Relaxed point defects in In2Ge2O7 (Fd-3m)

Each is one defect in a periodic cell, named by the atoms that it adds and removes. Nearby atoms may have rearranged, and its site needn't be the most stable one. Unless it was free, the lattice is the bulk crystal's, which may come from another functional.

One interstitial In atom (Ge16In17O56, charge +3), loosely relaxed in r2SCAN+rVV10:
89
Lattice="0 9.7159 0 -9.7159 0 0 0 0 9.7159" pbc="T T T"
Ge -0.056 4.803 0.079
O -1.349 3.523 0.717
O -6.135 8.434 0.723
O -1.857 1.034 0.965
O -3.833 3.001 0.963
O -5.762 1.123 1.171
O -8.565 1.195 1.208
O -6.535 6.031 1.163
O -3.663 6.01 1.204
O -8.538 8.038 1.164
O -3.73 8.812 1.169
O -8.598 4.119 1.375
O -0.741 5.987 1.367
O -6.199 3.594 1.62
O -1.258 8.386 1.62
Ge -5.045 2.379 2.332
In -4.947 7.256 2.344
Ge -2.478 9.534 2.331
In -7.315 9.625 2.344
In -2.309 2.555 2.396
Ge -7.255 4.915 2.445
Ge -9.657 7.323 2.444
In -9.243 2.537 2.648
In -2.318 5.334 2.642
O -3.735 1.124 2.974
O -8.395 6.18 3.261
O -1.218 0.888 3.447
O -3.977 3.64 3.444
O -5.936 5.602 3.56
O -6.07 8.502 3.61
O -3.2 8.506 3.647
O -8.97 8.64 3.56
O -6.069 1.657 3.651
O -1.122 3.739 3.68
O -7.931 3.775 3.81
O -1.084 6.646 3.805
O -8.427 1.28 4.131
O -3.578 6.147 4.125
In -4.838 0.02 4.79
Ge -9.715 0.087 4.809
Ge -4.771 4.858 4.806
Ge -7.172 2.452 4.943
In -9.612 4.965 4.928
In -7.242 7.332 4.896
Ge -2.406 7.403 4.939
In -2.243 2.613 5.259
O -5.831 3.551 5.604
O -1.308 8.743 5.602
O -0.624 1.436 5.913
O -3.419 4.235 5.908
O -3.616 1.242 5.987
O -5.612 6.023 6.02
O -8.552 8.96 6.023
O -6.49 1.16 6.075
O -8.438 6.135 6.138
O -3.698 8.085 6.072
O -8.308 3.259 6.213
O -1.597 6.265 6.207
O -6.122 8.452 6.487
O -1.021 3.837 6.591
In -4.941 2.315 7.266
Ge -9.62 2.462 7.306
In -7.251 4.889 7.34
Ge -2.396 4.955 7.302
Ge -4.914 7.245 7.253
In -9.685 7.319 7.344
In -2.541 9.635 7.265
Ge -7.33 9.658 7.254
O -8.541 1.151 8.048
O -3.703 6.036 8.045
O -1.278 1.617 8.287
O -3.245 3.583 8.285
O -6.148 0.695 8.484
O -6.084 3.588 8.495
O -6.128 6.464 8.46
O -8.108 8.442 8.46
O -4.162 8.428 8.481
O -1.269 8.491 8.493
O -8.967 3.549 8.663
O -1.303 5.61 8.655
O -3.739 1.12 8.781
O -8.565 6.004 8.981
Ge -2.511 2.351 9.41
In -7.322 2.334 9.646
In -2.523 7.254 9.643
In -4.871 4.81 9.689
Ge -7.34 7.231 9.676
Ge -4.937 9.635 9.667
In -0.049 9.704 9.691

One interstitial In atom (Ge16In17O56, charge +1), loosely relaxed in r2SCAN+rVV10:
89
Lattice="0 9.7159 0 -9.7159 0 0 0 0 9.7159" pbc="T T T"
Ge -2.465 2.48 0.036
Ge -7.235 7.25 0.037
In -7.269 2.446 0.066
O -1.264 3.761 0.7
O -5.954 8.45 0.703
O -3.444 6.269 1.014
O -0.586 6.194 1.089
O -3.52 9.13 1.09
O -5.684 1.115 1.239
O -8.601 4.029 1.238
O -8.492 1.222 1.26
O -1.626 1.338 1.273
O -3.727 3.09 1.304
O -6.629 5.984 1.303
O -8.378 8.087 1.274
O -1.11 8.605 1.603
O -6.226 3.488 1.862
In -2.022 5.049 2.228
In -4.661 7.694 2.23
In -4.74 4.981 2.317
Ge -2.355 0.051 2.416
Ge -9.665 7.358 2.416
Ge -4.917 2.215 2.489
In -0.027 2.369 2.502
Ge -7.503 4.795 2.489
In -7.343 9.686 2.501
O -3.669 1.112 3.255
O -8.606 6.043 3.255
O -1.271 6.58 3.522
O -3.132 8.447 3.524
O -1.274 3.654 3.63
O -6.06 8.441 3.631
O -1.225 0.775 3.686
O -6.139 1.525 3.709
O -8.192 3.573 3.708
O -8.94 8.486 3.688
O -4.292 3.486 3.803
O -6.234 5.423 3.804
O -8.543 1.168 4.145
O -3.734 5.984 4.205
In -2.494 2.446 4.84
In -7.269 7.22 4.84
Ge -2.467 7.249 4.806
Ge -7.346 2.368 4.915
In -0.03 4.786 4.912
In -4.93 9.687 4.914
Ge -0.033 9.681 4.9
Ge -4.92 4.796 5.076
O -1.256 8.458 5.598
O -6.14 3.574 5.762
O -1.628 6.01 5.946
O -3.704 8.088 5.947
O -6.575 1.17 6.115
O -3.689 1.222 6.063
O -0.808 1.173 6.11
O -8.545 3.14 6.113
O -8.494 6.026 6.062
O -8.542 8.907 6.112
O -3.671 4.029 6.177
O -5.686 6.044 6.179
O -1.227 3.598 6.509
O -6.117 8.488 6.51
In -2.413 0.054 7.232
Ge -2.355 4.87 7.235
In -9.66 7.302 7.233
Ge -4.845 7.361 7.236
In -4.931 2.371 7.314
Ge -0.033 2.384 7.318
In -7.345 4.783 7.313
Ge -7.331 9.683 7.319
O -3.518 6.197 7.873
O -8.542 1.174 8.094
O -1.107 5.684 8.394
O -4.031 8.608 8.396
O -1.113 8.602 8.399
O -6.117 0.777 8.512
O -1.257 1.686 8.541
O -8.939 3.598 8.51
O -8.029 8.459 8.543
O -6.06 3.656 8.561
O -3.13 3.765 8.557
O -5.949 6.587 8.559
O -3.705 1.342 8.915
O -8.374 6.011 8.913
In -4.662 5.054 9.311
Ge -4.845 0.054 9.642
Ge -9.662 4.87 9.641
In -2.285 7.429 9.57
In -9.662 0.054 9.7

One interstitial In atom (Ge16In17O56, charge +2, atomic moments summing to 0.8 μB), loosely relaxed in r2SCAN+rVV10:
89
Lattice="0 9.7159 0 -9.7159 0 0 0 0 9.7159" pbc="T T T"
Ge -2.462 2.501 0.034
Ge -7.214 7.253 0.035
In -7.279 2.435 0.054
O -1.257 3.772 0.697
O -5.942 8.458 0.699
O -3.524 6.191 1.096
O -0.622 6.217 1.066
O -3.498 9.093 1.067
O -5.665 1.119 1.237
O -8.596 4.049 1.236
O -8.498 1.216 1.256
O -1.654 1.367 1.286
O -3.734 3.195 1.314
O -6.522 5.98 1.314
O -8.348 8.06 1.287
O -1.092 8.623 1.597
O -6.227 3.488 1.858
In -1.983 5.03 2.246
In -4.682 7.733 2.247
In -4.759 4.959 2.339
Ge -2.35 0.055 2.408
Ge -9.661 7.364 2.408
Ge -4.92 2.217 2.492
In -0.023 2.361 2.511
Ge -7.5 4.794 2.492
In -7.354 9.691 2.511
O -3.67 1.114 3.236
O -8.604 6.043 3.236
O -1.268 6.585 3.508
O -3.13 8.45 3.51
O -1.272 3.645 3.638
O -6.07 8.443 3.639
O -1.229 0.773 3.689
O -6.14 1.526 3.708
O -8.19 3.573 3.707
O -8.942 8.484 3.69
O -4.288 3.482 3.807
O -6.235 5.427 3.808
O -8.546 1.167 4.145
O -3.744 5.975 4.102
Ge -2.465 7.25 4.785
Ge -7.349 2.366 4.916
In -2.483 2.434 4.852
In -0.024 4.775 4.922
In -7.282 7.232 4.853
In -4.94 9.691 4.922
Ge -0.036 9.678 4.901
Ge -4.923 4.793 5.076
O -1.262 8.452 5.599
O -6.142 3.573 5.761
O -1.655 5.997 5.916
O -3.717 8.061 5.917
O -6.576 1.167 6.114
O -3.686 1.215 6.069
O -0.809 1.17 6.114
O -8.548 3.138 6.114
O -8.501 6.029 6.069
O -8.545 8.905 6.114
O -3.672 4.047 6.178
O -5.668 6.043 6.179
O -1.23 3.595 6.511
O -6.12 8.485 6.512
In -2.4 0.047 7.237
Ge -2.348 4.878 7.23
In -9.667 7.315 7.238
Ge -4.837 7.367 7.231
In -4.942 2.36 7.308
Ge -0.035 2.382 7.32
In -7.355 4.773 7.308
Ge -7.333 9.679 7.321
O -3.495 6.22 7.911
O -8.544 1.171 8.094
O -1.087 5.689 8.376
O -4.026 8.628 8.377
O -1.137 8.578 8.423
O -6.119 0.775 8.513
O -1.261 1.684 8.546
O -8.94 3.596 8.512
O -8.03 8.454 8.547
O -6.066 3.648 8.558
O -3.124 3.78 8.555
O -5.934 6.592 8.557
O -3.717 1.373 8.94
O -8.342 5.998 8.94
In -4.678 5.036 9.273
Ge -4.837 0.059 9.635
Ge -9.655 4.878 9.634
In -2.319 7.396 9.606
In -9.668 0.047 9.687

O in place of one Ge atom (Ge15In16O57, charge +2, atomic moments summing to 1.7 μB), loosely relaxed in r2SCAN+rVV10:
88
Lattice="0 9.7159 0 -9.7159 0 0 0 0 9.7159" pbc="T T T"
In -7.282 2.414 0.004
Ge -2.401 2.41 0.027
Ge -0.031 4.854 0.011
In -2.405 7.293 0.022
Ge -4.85 9.708 0.018
O -6.079 8.493 0.739
O -1.229 3.651 0.786
O -3.65 6.066 1.149
O -8.512 1.219 1.211
O -5.675 1.217 1.217
O -1.647 1.217 1.247
O -8.505 4.06 1.207
O -6.536 6.06 1.158
O -0.783 6.076 1.216
O -8.51 8.077 1.194
O -3.671 8.935 1.247
O -3.64 3.178 1.261
O -1.231 8.5 1.647
O -6.038 3.677 1.692
Ge -4.885 2.408 2.434
In -0.028 2.426 2.408
Ge -7.307 4.851 2.396
In -2.372 4.919 2.421
In -4.907 7.299 2.354
Ge -0.011 7.303 2.412
In -7.302 9.705 2.395
Ge -2.437 9.705 2.43
O -3.699 1.147 3.201
O -8.529 6.068 3.151
O -3.856 3.629 3.536
O -1.162 3.646 3.645
O -6.184 5.837 3.578
O -8.967 8.509 3.632
O -6.081 8.556 3.617
O -1.257 0.749 3.678
O -6.044 1.739 3.702
O -8.011 3.695 3.689
O -1.177 6.533 3.666
O -3.174 8.472 3.669
O -3.63 6.201 3.857
O -8.526 1.218 4.036
Ge -7.348 2.391 4.825
In -2.403 2.405 4.85
In -7.379 7.362 4.807
Ge -0.011 0.002 4.856
In -9.702 4.854 4.86
Ge -2.395 7.274 4.89
In -4.84 9.693 4.851
O -5.361 4.879 5.276
O -1.188 8.471 5.681
O -6.105 3.819 5.767
O -5.78 5.963 6.042
O -1.71 5.995 6.028
O -8.453 8.994 6.024
O -3.619 1.145 6.08
O -0.748 1.21 6.078
O -6.482 1.296 6.088
O -8.458 3.185 6.093
O -3.595 3.856 6.115
O -8.517 6.091 6.074
O -3.657 7.992 6.056
O -1.167 3.639 6.542
O -6.06 8.453 6.489
Ge -7.265 0.005 7.272
In -2.384 0.01 7.299
Ge -9.698 2.405 7.298
Ge -2.43 4.82 7.283
Ge -4.813 7.327 7.334
In -0.012 7.284 7.295
In -4.802 2.365 7.357
In -7.431 4.859 7.426
O -3.719 5.986 7.977
O -8.466 1.219 8.072
O -6.101 6.53 8.44
O -6.028 0.728 8.476
O -1.199 1.635 8.518
O -8.971 3.641 8.515
O -6.077 3.622 8.505
O -1.241 5.644 8.494
O -8.07 8.492 8.458
O -4.031 8.49 8.528
O -1.206 8.497 8.513
O -3.185 3.637 8.561
O -3.636 1.213 8.993
O -8.53 6.075 8.963
In -4.865 4.856 9.693
Ge -7.303 7.303 9.686
In -9.698 9.711 9.703

O in place of one Ge atom (Ge15In16O57, charge -2), loosely relaxed in r2SCAN+rVV10:
88
Lattice="0 9.7159 0 -9.7159 0 0 0 0 9.7159" pbc="T T T"
Ge -9.686 4.825 0.032
In -4.904 4.906 0.029
Ge -7.315 7.284 0.004
In -7.278 2.467 0.061
O -1.226 3.584 0.742
O -6.161 8.567 0.812
O -3.72 3.183 1.038
O -8.523 1.192 1.186
O -1.732 1.167 1.168
O -5.653 1.254 1.203
O -6.586 6.061 1.185
O -8.582 8.036 1.151
O -3.692 8.894 1.157
O -8.483 4.056 1.278
O -0.766 5.999 1.265
O -3.643 6.062 1.257
O -1.262 8.449 1.613
O -6.024 3.694 1.739
In -9.675 2.431 2.417
Ge -4.814 2.424 2.433
In -2.452 4.725 2.384
In -4.949 7.291 2.415
Ge -0.013 7.275 2.425
Ge -2.481 9.636 2.392
In -7.3 0.056 2.472
Ge -7.199 4.93 2.521
O -3.77 0.99 3.158
O -8.518 6.093 3.205
O -3.768 3.445 3.496
O -1.267 0.748 3.593
O -1.1 3.634 3.629
O -6.016 5.862 3.579
O -3.219 8.312 3.554
O -8.981 8.57 3.565
O -6.068 1.723 3.652
O -7.955 3.742 3.734
O -1.176 6.539 3.687
O -6.114 8.576 3.673
O -8.524 1.292 4.051
O -3.392 5.843 4.204
Ge -0.001 0.028 4.816
In -2.425 2.391 4.766
In -0.002 4.878 4.839
In -4.916 0.02 4.891
Ge -7.222 2.502 4.911
In -7.202 7.172 4.851
Ge -2.386 7.3 4.885
O -4.207 5.213 5.209
O -1.273 8.594 5.607
O -6.043 3.547 5.855
O -3.436 4.205 5.898
O -6.598 1.147 6.017
O -0.784 1.258 6.008
O -3.7 8.004 6.015
O -8.523 8.915 6.03
O -3.656 1.246 6.058
O -8.542 3.195 6.07
O -8.583 6.056 6.056
O -1.604 6.174 6.171
O -6.001 6.202 6.294
O -1.194 3.678 6.532
O -6 8.634 6.575
In -7.267 4.785 7.188
In -4.933 2.438 7.275
Ge -0.02 2.423 7.271
Ge -2.373 4.899 7.312
In -9.679 7.293 7.291
Ge -4.929 7.28 7.289
Ge -7.328 9.712 7.264
In -2.481 9.698 7.265
O -8.576 1.159 8.028
O -3.655 6.059 8.031
O -3.21 3.588 8.348
O -6.145 0.803 8.514
O -1.257 1.619 8.453
O -8.959 3.582 8.543
O -8.071 8.467 8.465
O -4.08 8.523 8.462
O -1.237 8.479 8.475
O -6.094 3.677 8.586
O -1.229 5.615 8.586
O -5.93 6.632 8.711
O -3.694 1.199 8.899
O -8.475 6.026 8.917
Ge -2.468 2.402 9.645
Ge -4.907 0.004 9.696
In -2.474 7.268 9.699
In -0.042 9.701 9.7

O in place of one Ge atom (Ge15In16O57, charge +3, atomic moments summing to 2.6 μB), loosely relaxed in r2SCAN+rVV10:
88
Lattice="0 9.7159 0 -9.7159 0 0 0 0 9.7159" pbc="T T T"
Ge -0.026 4.857 0.021
In -2.388 7.282 0.031
Ge -4.853 9.71 0.022
O -6.072 8.498 0.749
O -1.243 3.649 0.754
O -3.687 3.205 1.126
O -8.511 1.218 1.205
O -5.674 1.244 1.191
O -1.644 1.224 1.231
O -8.525 4.049 1.232
O -6.558 6.088 1.214
O -3.653 6.072 1.156
O -0.789 6.06 1.223
O -8.515 8.084 1.21
O -3.675 8.981 1.269
O -1.247 8.502 1.643
O -6.041 3.718 1.699
Ge -2.419 0.019 2.438
In -0.034 2.408 2.407
Ge -4.888 2.451 2.393
In -2.437 4.768 2.359
Ge -7.333 4.857 2.404
Ge -0.037 7.297 2.393
In -4.806 7.354 2.393
In -7.291 9.701 2.377
O -3.658 1.272 3.169
O -8.578 6.06 3.195
O -6.132 5.873 3.536
O -1.156 3.644 3.644
O -1.292 6.54 3.62
O -9.018 8.483 3.643
O -6.089 8.549 3.621
O -1.246 0.778 3.671
O -6.052 1.714 3.66
O -3.873 3.496 3.653
O -7.979 3.702 3.709
O -3.215 8.578 3.697
O -3.527 6.071 3.867
O -8.521 1.188 4.02
Ge -7.346 2.349 4.798
In -7.418 7.394 4.795
In -4.859 9.714 4.849
Ge -0.029 0.002 4.852
In -2.344 2.407 4.931
In -9.694 4.837 4.872
Ge -2.439 7.307 4.882
O -5.398 4.911 5.272
O -6.092 3.839 5.726
O -1.22 8.493 5.675
O -5.8 5.963 6.048
O -1.688 6.03 6.017
O -3.707 7.964 6.043
O -8.474 8.995 6.03
O -3.615 1.114 6.078
O -0.736 1.228 6.073
O -6.468 1.28 6.076
O -8.412 3.168 6.091
O -8.502 6.091 6.076
O -3.585 3.779 6.249
O -1.101 3.684 6.526
O -6.083 8.429 6.506
In -2.382 0.002 7.308
Ge -9.676 2.413 7.298
Ge -2.375 4.867 7.277
In -0.003 7.302 7.285
Ge -7.274 9.707 7.276
In -4.823 2.286 7.388
In -7.447 4.859 7.449
Ge -4.813 7.336 7.367
O -3.702 5.993 7.977
O -8.456 1.22 8.069
O -6.03 0.707 8.469
O -1.192 1.638 8.501
O -8.959 3.638 8.528
O -6.072 3.614 8.484
O -3.149 3.624 8.465
O -1.212 5.663 8.494
O -6.088 6.512 8.475
O -8.074 8.488 8.469
O -1.203 8.493 8.514
O -4.02 8.479 8.552
O -3.626 1.19 8.964
O -8.512 6.069 8.988
In -9.703 0.003 9.698
In -7.289 2.417 9.712
Ge -2.411 2.397 9.715
In -4.873 4.865 9.682
Ge -7.304 7.315 9.711

O in place of one Ge atom (Ge15In16O57, charge +1, atomic moments summing to 2.6 μB), loosely relaxed in r2SCAN+rVV10:
88
Lattice="0 9.7159 0 -9.7159 0 0 0 0 9.7159" pbc="T T T"
In -7.275 2.421 0.031
Ge -2.417 2.407 0.01
Ge -0.031 4.856 0.024
In -2.417 7.278 0.009
Ge -4.855 9.706 0.015
O -1.229 3.64 0.784
O -6.075 8.486 0.754
O -6.543 6.033 1.113
O -8.514 1.216 1.211
O -5.652 1.224 1.222
O -1.654 1.212 1.225
O -3.67 3.179 1.171
O -8.514 4.067 1.236
O -3.654 6.068 1.15
O -0.787 6.072 1.222
O -8.508 8.069 1.198
O -3.658 8.948 1.232
O -1.229 8.501 1.649
O -6.047 3.682 1.706
In -7.285 0.016 2.4
In -0.013 2.432 2.413
Ge -4.848 2.457 2.436
In -2.443 4.849 2.43
Ge -7.291 4.875 2.403
In -4.867 7.294 2.397
Ge -0.015 7.306 2.41
Ge -2.428 9.715 2.426
O -3.665 1.199 3.197
O -8.526 6.082 3.167
O -6.181 5.891 3.54
O -3.871 3.589 3.609
O -1.155 3.644 3.649
O -8.959 8.521 3.627
O -6.08 8.571 3.624
O -1.231 0.766 3.652
O -6.045 1.735 3.68
O -7.992 3.717 3.707
O -1.18 6.529 3.66
O -3.198 8.518 3.664
O -3.611 6.118 3.863
O -8.513 1.236 4.056
In -4.849 0.001 4.845
Ge -7.316 2.415 4.835
In -7.361 7.35 4.815
Ge -2.439 7.256 4.844
Ge -0.017 0.006 4.851
In -2.404 2.421 4.863
In -9.701 4.859 4.859
O -5.305 4.854 5.31
O -1.22 8.484 5.647
O -6.067 3.754 5.816
O -1.709 6.028 6.04
O -3.678 7.979 6.044
O -8.486 8.985 6.04
O -3.627 1.145 6.077
O -0.759 1.222 6.071
O -6.483 1.267 6.08
O -8.442 3.187 6.108
O -5.808 5.968 6.054
O -8.525 6.091 6.078
O -3.551 3.83 6.169
O -1.125 3.674 6.536
O -6.08 8.45 6.481
Ge -7.277 -0.001 7.275
Ge -9.694 2.412 7.3
Ge -2.412 4.834 7.286
Ge -4.838 7.297 7.312
In -0.035 7.29 7.271
In -2.404 9.695 7.281
In -4.815 2.367 7.359
In -7.425 4.858 7.425
O -3.713 5.993 7.988
O -8.472 1.217 8.066
O -6.116 6.526 8.433
O -6.045 0.727 8.485
O -1.202 1.642 8.505
O -8.96 3.633 8.539
O -6.082 3.62 8.524
O -3.166 3.63 8.521
O -1.242 5.645 8.506
O -8.071 8.496 8.468
O -4.059 8.473 8.514
O -1.215 8.495 8.508
O -3.631 1.189 8.954
O -8.545 6.08 8.954
In -4.857 4.846 9.697
Ge -7.304 7.299 9.688
In -9.706 9.714 9.7

O in place of one Ge atom (Ge15In16O57, charge -1, atomic moments summing to 0.9 μB), loosely relaxed in r2SCAN+rVV10:
88
Lattice="0 9.7159 0 -9.7159 0 0 0 0 9.7159" pbc="T T T"
Ge -9.698 4.823 0.035
In -4.893 4.88 0.041
In -2.454 7.269 0.015
In -7.296 2.461 0.054
O -1.232 3.587 0.748
O -6.139 8.523 0.775
O -3.728 3.171 1.027
O -6.564 6.042 1.142
O -8.528 1.192 1.19
O -5.666 1.236 1.219
O -1.726 1.162 1.161
O -8.563 8.031 1.181
O -3.687 8.899 1.172
O -8.485 4.055 1.274
O -0.776 6.005 1.266
O -3.645 6.056 1.265
O -1.255 8.45 1.628
O -6.019 3.692 1.748
In -9.672 2.432 2.428
Ge -4.805 2.431 2.433
In -2.412 4.748 2.388
In -4.945 7.303 2.398
Ge -0.025 7.269 2.436
Ge -2.471 9.643 2.396
In -7.3 0.054 2.461
Ge -7.209 4.924 2.503
O -3.745 1.012 3.161
O -8.545 6.072 3.207
O -3.729 3.462 3.479
O -1.246 0.751 3.588
O -1.078 3.645 3.642
O -6.054 5.897 3.563
O -3.222 8.323 3.576
O -8.976 8.539 3.597
O -6.035 1.742 3.678
O -7.938 3.739 3.737
O -1.228 6.513 3.684
O -6.098 8.599 3.654
O -8.498 1.277 4.054
O -3.5 5.888 4.251
Ge -9.71 0.035 4.82
In -2.404 2.39 4.761
In -7.226 7.227 4.817
In -4.898 0.038 4.873
Ge -7.217 2.497 4.919
In -9.672 4.87 4.861
Ge -2.382 7.323 4.907
O -4.332 5.083 5.085
O -1.257 8.596 5.612
O -6.06 3.55 5.895
O -3.513 4.249 5.908
O -6.57 1.129 6.027
O -0.781 1.267 6.005
O -8.535 8.931 6.043
O -3.649 1.261 6.055
O -8.551 3.206 6.067
O -8.494 6.078 6.079
O -3.676 8.052 6.051
O -5.787 6.156 6.177
O -1.593 6.177 6.173
O -1.232 3.684 6.513
O -6.075 8.532 6.548
In -7.237 4.805 7.227
In -2.459 0.012 7.269
In -4.941 2.403 7.299
Ge -0.026 2.436 7.267
Ge -2.377 4.914 7.326
In -9.677 7.298 7.3
Ge -4.882 7.312 7.311
Ge -7.337 9.705 7.27
O -8.564 1.182 8.028
O -3.656 6.073 8.059
O -3.218 3.592 8.336
O -1.256 1.63 8.449
O -6.137 0.777 8.508
O -8.969 3.599 8.534
O -8.096 8.482 8.482
O -4.105 8.516 8.49
O -1.249 8.483 8.482
O -6.093 3.658 8.601
O -1.238 5.617 8.59
O -6.054 6.558 8.552
O -3.691 1.19 8.899
O -8.516 6.04 8.93
Ge -2.467 2.402 9.645
Ge -4.908 0.004 9.71
Ge -7.331 7.276 9.708
In -0.044 9.701 9.7

O in place of one In atom (Ge16In15O57, charge -1), loosely relaxed in r2SCAN+rVV10:
88
Lattice="0 9.7159 0 -9.7159 0 0 0 0 9.7159" pbc="T T T"
Ge -2.462 2.531 0.006
In -4.939 4.785 0.025
Ge -7.192 7.26 0.015
O -0.446 9.282 0.351
O -1.383 3.89 0.71
O -5.849 8.355 0.727
O -0.744 6.305 1.049
O -3.433 8.974 1.09
O -3.792 3.243 1.165
O -6.485 5.939 1.185
O -3.664 6.066 1.157
O -5.586 1.082 1.258
O -8.489 1.231 1.301
O -8.655 4.135 1.26
O -1.804 1.535 1.429
O -8.196 7.914 1.434
O -0.947 8.781 1.546
O -6.23 3.504 1.645
Ge -2.477 0.139 2.417
Ge -4.941 2.397 2.419
In -0.019 2.399 2.417
Ge -7.346 4.785 2.424
In -2.484 4.866 2.429
Ge -9.605 7.25 2.405
In -4.865 7.253 2.424
In -7.326 9.703 2.423
O -3.728 1.209 3.264
O -8.576 5.972 3.263
O -1.307 6.621 3.446
O -3.16 8.496 3.523
O -4.15 3.639 3.594
O -1.248 3.642 3.628
O -6.137 5.589 3.626
O -6.089 8.479 3.636
O -1.273 0.717 3.722
O -6.129 1.628 3.651
O -8.099 3.582 3.654
O -9.009 8.437 3.723
O -3.699 6.071 4.009
O -8.547 1.161 4.166
Ge -4.901 4.837 4.82
Ge -2.441 7.291 4.793
Ge -7.322 2.39 4.874
In -2.453 2.423 4.861
In -0.004 4.809 4.893
In -7.306 7.266 4.862
In -4.88 9.699 4.883
Ge -0.038 9.675 4.927
O -6.098 3.621 5.617
O -1.704 5.951 5.844
O -1.246 8.455 5.779
O -3.737 8.02 5.903
O -3.67 4.062 6.017
O -5.657 6.047 6.042
O -6.491 1.192 6.079
O -3.626 1.194 6.108
O -0.777 1.191 6.131
O -8.523 3.216 6.081
O -8.525 6.087 6.109
O -8.511 8.938 6.127
O -1.23 3.616 6.494
O -6.089 8.488 6.501
Ge -2.427 4.865 7.187
Ge -4.85 7.289 7.208
In -4.883 2.418 7.279
Ge -0.002 2.426 7.333
In -7.302 4.834 7.285
Ge -7.28 9.714 7.331
In -2.316 0.162 7.442
In -9.545 7.409 7.443
O -3.574 6.135 7.917
O -8.422 1.29 7.994
O -1.157 5.724 8.346
O -3.996 8.546 8.386
O -6.03 0.727 8.516
O -1.285 1.799 8.501
O -6.143 3.575 8.502
O -8.992 3.681 8.516
O -3.261 3.727 8.466
O -5.978 6.46 8.493
O -7.917 8.432 8.501
O -1.143 8.575 8.784
O -3.648 1.275 8.961
O -8.431 6.062 8.957
In -2.522 7.186 9.553
In -7.408 2.3 9.662
Ge -0.025 4.936 9.686
Ge -4.783 9.697 9.7

O in place of one In atom (Ge16In15O57, charge -3), loosely relaxed in r2SCAN+rVV10:
88
Lattice="0 9.7159 0 -9.7159 0 0 0 0 9.7159" pbc="T T T"
In -4.886 4.83 0.008
In -2.369 7.347 0.032
O -1.219 3.6 0.741
O -6.111 8.491 0.739
O -8.81 0.862 0.834
O -5.586 1.2 1.189
O -1.832 1.241 1.241
O -3.654 3.222 1.2
O -8.51 4.154 1.186
O -0.802 6.015 1.22
O -6.487 6.061 1.199
O -3.636 6.079 1.186
O -8.467 7.876 1.249
O -3.702 8.917 1.22
O -6.034 3.681 1.677
O -7.946 1.803 1.825
O -1.345 8.37 1.759
In -0.211 2.276 2.275
In -7.43 9.523 2.279
Ge -4.881 2.415 2.412
Ge -7.299 4.838 2.411
In -2.444 4.85 2.41
In -4.87 7.271 2.408
Ge -0.036 7.256 2.407
Ge -2.46 9.677 2.407
O -3.655 1.204 3.219
O -8.512 6.06 3.226
O -1.219 0.742 3.6
O -4.074 3.64 3.635
O -1.218 3.6 3.597
O -6.072 5.642 3.635
O -8.975 8.497 3.601
O -6.115 8.499 3.597
O -6.034 1.685 3.678
O -8.023 3.682 3.679
O -1.219 6.454 3.666
O -3.262 8.496 3.665
O -3.651 6.063 4.081
O -8.515 1.194 4.169
In -4.888 0.015 4.827
Ge -7.299 2.415 4.837
In -2.442 2.411 4.848
In -9.696 4.826 4.825
Ge -4.867 4.848 4.845
In -7.306 7.276 4.844
Ge -0.005 9.709 4.84
Ge -2.436 7.279 4.865
O -6.073 3.639 5.639
O -1.217 8.501 5.577
O -0.805 1.218 6.019
O -8.5 8.908 6.023
O -6.483 1.203 6.058
O -3.635 1.19 6.077
O -8.511 3.233 6.058
O -3.651 4.082 6.059
O -8.526 6.08 6.077
O -5.634 6.063 6.059
O -1.673 6.083 6.083
O -3.635 8.043 6.081
O -1.22 3.666 6.453
O -6.053 8.494 6.453
In -2.368 0.039 7.345
In -4.873 2.407 7.271
Ge -0.033 2.409 7.255
In -7.307 4.845 7.272
Ge -2.436 4.865 7.278
In -9.676 7.349 7.347
Ge -4.852 7.279 7.278
Ge -7.308 9.682 7.256
O -8.458 1.258 7.869
O -3.639 6.077 8.041
O -1.337 1.759 8.375
O -7.958 8.383 8.38
O -6.106 0.741 8.488
O -8.976 3.607 8.491
O -6.115 3.6 8.497
O -3.26 3.661 8.492
O -1.22 5.578 8.503
O -6.056 6.456 8.49
O -4.136 8.497 8.502
O -1.254 8.462 8.459
O -3.696 1.216 8.914
O -8.502 6.024 8.908
In -7.424 2.289 9.537
Ge -2.459 2.406 9.676
Ge -0.005 4.838 9.706
Ge -7.31 7.257 9.677
Ge -4.882 9.708 9.706
